Relaxed surfaces of LiBiSr4Te3 (P4/nmm)

Miller indices refer to the conventional cell with roughly a = 4.7 Å, c = 27.6 Å. A slab's termination, or an adsorbate's site, needn't be the most stable one. Unless it was free, the lattice is the bulk crystal's, which may come from another functional.

A (001) slab (2 Bi, 2 Li, 8 Sr and 6 Te atoms), relaxed in r2SCAN+rVV10 with the first 10 atoms held:
18
Lattice="4.7405 0 0 0 4.7405 0 0 0 39.7704" pbc="T T F"
Li 3.555 1.185 13.248
Li 1.185 3.555 13.248
Bi 3.555 3.555 14.99
Sr 1.185 1.185 15.58
Sr 3.555 3.555 18.644
Te 1.185 1.185 18.795
Te 3.555 3.555 22.024
Sr 1.185 1.185 22.086
Te 1.185 1.185 25.398
Sr 3.555 3.555 25.367
Te 3.555 3.555 7.632
Sr 1.185 1.185 7.989
Sr 3.555 3.555 10.876
Bi 1.185 1.185 11.517
Sr 1.185 1.185 28.744
Te 3.555 3.555 28.689
Sr 3.555 3.555 31.95
Te 1.185 1.185 32.099

A (001) slab (2 Bi, 2 Li, 8 Sr and 6 Te atoms), relaxed in r2SCAN+rVV10:
18
Lattice="4.7405 0 0 0 4.7405 0 0 0 39.7002" pbc="T T F"
Te 3.555 3.555 7.649
Sr 1.185 1.185 7.826
Sr 3.555 3.555 10.989
Te 1.185 1.185 11.098
Te 3.555 3.555 14.298
Sr 1.185 1.185 14.467
Sr 3.555 3.555 17.516
Bi 1.185 1.185 18.111
Li 3.555 1.185 19.85
Li 1.185 3.555 19.85
Bi 3.555 3.555 21.59
Sr 1.185 1.185 22.184
Sr 3.555 3.555 25.233
Te 1.185 1.185 25.403
Te 3.555 3.555 28.602
Sr 1.185 1.185 28.712
Sr 3.555 3.555 31.875
Te 1.185 1.185 32.051

A (110) slab (8 Bi, 8 Li, 32 Sr and 24 Te atoms), relaxed in r2SCAN+rVV10:
72
Lattice="6.7041 0 0 0 27.5991 0 0 0 28.8082" pbc="T T F"
Li 1.676 0 7.795
Bi 3.238 1.79 9.219
Bi 0.114 25.809 9.219
Te 6.62 5.569 9.348
Te 3.306 8.784 9.344
Te 6.689 12.154 9.349
Te 3.367 15.445 9.349
Te 0.046 18.815 9.344
Te 3.436 22.03 9.348
Sr 6.555 2.365 9.405
Sr 3.501 25.234 9.405
Sr 3.263 5.41 9.464
Sr 6.659 8.85 9.517
Sr 3.337 12.12 9.502
Sr 0.015 15.479 9.502
Sr 3.397 18.749 9.517
Sr 0.089 22.189 9.464
Li 1.676 0 10.944
Li 5.028 0 10.971
Bi 6.659 1.718 12.713
Sr 3.301 2.298 12.678
Sr 6.653 5.388 12.702
Sr 3.316 8.824 12.696
Sr 6.691 12.121 12.704
Sr 3.365 15.478 12.704
Sr 0.036 18.775 12.696
Sr 3.403 22.211 12.702
Sr 0.051 25.301 12.678
Bi 3.397 25.881 12.713
Te 3.301 5.523 12.756
Te 6.668 8.772 12.776
Te 3.339 12.144 12.767
Te 0.013 15.455 12.767
Te 3.388 18.827 12.776
Te 0.051 22.076 12.756
Li 1.676 0 14.41
Li 5.028 0 14.398
Te 3.316 8.772 16.033
Te 6.691 12.144 16.041
Te 3.365 15.455 16.041
Te 0.036 18.827 16.033
Bi 3.307 1.718 16.095
Sr 6.653 2.298 16.13
Sr 3.301 5.388 16.106
Te 6.653 5.523 16.052
Sr 6.668 8.824 16.112
Sr 3.339 12.121 16.105
Sr 0.013 15.478 16.105
Sr 3.388 18.775 16.112
Te 3.403 22.076 16.052
Sr 0.051 22.211 16.106
Sr 3.403 25.301 16.13
Bi 0.045 25.881 16.095
Li 1.676 0 17.837
Li 5.028 0 17.865
Sr 6.615 5.41 19.345
Sr 3.307 8.85 19.291
Sr 6.689 12.12 19.306
Sr 3.368 15.479 19.306
Sr 0.045 18.749 19.291
Sr 3.441 22.189 19.345
Sr 3.203 2.365 19.403
Sr 0.149 25.234 19.403
Te 3.268 5.569 19.46
Te 6.658 8.784 19.465
Te 3.337 12.154 19.459
Te 0.015 15.445 19.459
Te 3.398 18.815 19.465
Te 0.084 22.03 19.46
Bi 6.59 1.79 19.59
Bi 3.466 25.809 19.59
Li 5.028 0 21.013

A (111) slab (8 Bi, 8 Li, 32 Sr and 24 Te atoms), relaxed in r2SCAN+rVV10:
72
Lattice="6.7041 0 0 3.3521 27.8019 0 0 0 28.2903" pbc="T T F"
Bi 6.704 1.752 7.657
Sr 3.352 2.259 7.711
Te 3.352 5.417 8.128
Sr 6.704 5.19 8.223
Te 6.704 8.577 8.516
Sr 3.352 8.628 8.681
Te 3.352 11.914 8.931
Li 4.744 27.433 8.997
Li 8.664 27.433 8.997
Sr 6.704 11.85 9.072
Te 6.704 15.162 9.33
Sr 3.352 15.176 9.489
Te 3.352 18.499 9.752
Sr 6.704 18.405 9.903
Te 6.704 21.678 10.149
Sr 3.352 21.803 10.291
Bi 3.352 25.372 10.483
Sr 6.704 24.842 10.63
Bi 3.352 0.913 10.848
Sr 6.704 1.782 11.052
Sr 3.352 4.82 11.394
Te 6.704 4.944 11.532
Sr 6.704 8.206 11.838
Te 3.352 8.133 11.912
Sr 3.352 11.456 12.252
Te 6.704 11.473 12.322
Li 4.969 26.969 12.398
Li 8.439 26.969 12.398
Te 3.352 14.749 12.728
Sr 6.704 14.774 12.663
Sr 3.352 18.046 13.073
Te 6.704 18.077 13.145
Sr 6.704 21.427 13.487
Te 3.352 21.331 13.561
Sr 3.352 24.537 13.944
Bi 6.704 25.092 13.976
Bi 6.704 0.689 14.315
Sr 3.352 1.244 14.346
Te 3.352 4.45 14.729
Sr 6.704 4.355 14.803
Te 6.704 7.704 15.145
Sr 3.352 7.735 15.217
Te 3.352 11.032 15.562
Sr 6.704 11.007 15.627
Li 5.087 26.614 15.893
Li 8.321 26.614 15.893
Sr 3.352 14.325 16.038
Te 6.704 14.308 15.969
Te 3.352 17.648 16.378
Sr 6.704 17.575 16.452
Te 6.704 20.838 16.759
Sr 3.352 20.961 16.896
Sr 6.704 23.999 17.238
Bi 3.352 24.868 17.442
Sr 6.704 0.939 17.66
Bi 3.352 0.409 17.808
Sr 3.352 3.978 18
Te 6.704 4.104 18.141
Sr 6.704 7.376 18.388
Te 3.352 7.283 18.538
Sr 3.352 10.605 18.801
Te 6.704 10.619 18.961
Sr 6.704 13.931 19.218
Li 5.312 26.151 19.293
Li 8.096 26.151 19.293
Te 3.352 13.867 19.36
Sr 3.352 17.153 19.609
Te 6.704 17.204 19.774
Sr 6.704 20.591 20.067
Te 3.352 20.364 20.162
Sr 3.352 23.522 20.579
Bi 6.704 24.029 20.634

A (112) slab (8 Bi, 8 Li, 32 Sr and 24 Te atoms), relaxed in r2SCAN+rVV10:
72
Lattice="6.7041 0 0 0 28.4017 0 0 0 27.6507" pbc="T T F"
Te 0 14.788 7.599
Bi 3.352 0.716 7.692
Sr 0 1.211 7.802
Sr 3.352 14.957 7.819
Te 3.352 18.065 8.502
Te 0 4.277 8.615
Sr 0 17.881 8.611
Sr 3.352 4.045 8.684
Li 1.961 26.878 8.784
Li 4.743 26.878 8.784
Te 0 21.091 9.254
Te 3.352 7.339 9.393
Sr 3.352 21.236 9.425
Sr 0 7.378 9.56
Bi 3.352 24.691 10.039
Sr 0 24.156 10.115
Te 0 10.561 10.217
Sr 3.352 10.464 10.366
Sr 0 13.818 10.769
Bi 0 27.934 10.778
Te 3.352 13.792 10.859
Sr 3.352 0.351 11.079
Sr 3.352 17.077 11.713
Sr 0 3.311 11.792
Te 0 17.085 11.77
Te 3.352 3.426 11.942
Li 1.734 26.021 12.126
Li 4.97 26.021 12.126
Sr 0 20.38 12.522
Te 3.352 20.287 12.59
Te 0 6.541 12.721
Sr 3.352 6.621 12.668
Sr 3.352 23.42 13.36
Sr 0 9.8 13.462
Bi 0 23.966 13.456
Te 3.352 9.804 13.559
Te 0 13.059 14.092
Sr 3.352 13.063 14.188
Bi 3.352 27.299 14.194
Sr 0 27.845 14.291
Te 3.352 16.322 14.93
Sr 0 16.242 14.983
Sr 3.352 2.483 15.129
Te 0 2.576 15.061
Li 1.618 25.243 15.524
Li 5.086 25.243 15.524
Te 0 19.437 15.708
Sr 0 5.786 15.938
Te 3.352 5.778 15.881
Sr 3.352 19.552 15.859
Sr 0 22.512 16.572
Te 0 9.071 16.792
Sr 3.352 9.045 16.882
Bi 3.352 23.331 16.873
Sr 0 12.399 17.284
Te 3.352 12.302 17.433
Sr 3.352 27.109 17.535
Bi 0 26.574 17.612
Sr 3.352 15.485 18.091
Sr 0 1.627 18.226
Te 0 15.524 18.258
Te 3.352 1.772 18.397
Li 1.391 24.387 18.867
Li 5.313 24.387 18.867
Sr 3.352 4.982 19.04
Te 3.352 18.586 19.035
Sr 0 18.818 18.966
Te 0 4.799 19.148
Sr 0 7.906 19.831
Sr 3.352 21.652 19.848
Bi 0 22.147 19.959
Te 3.352 8.075 20.052
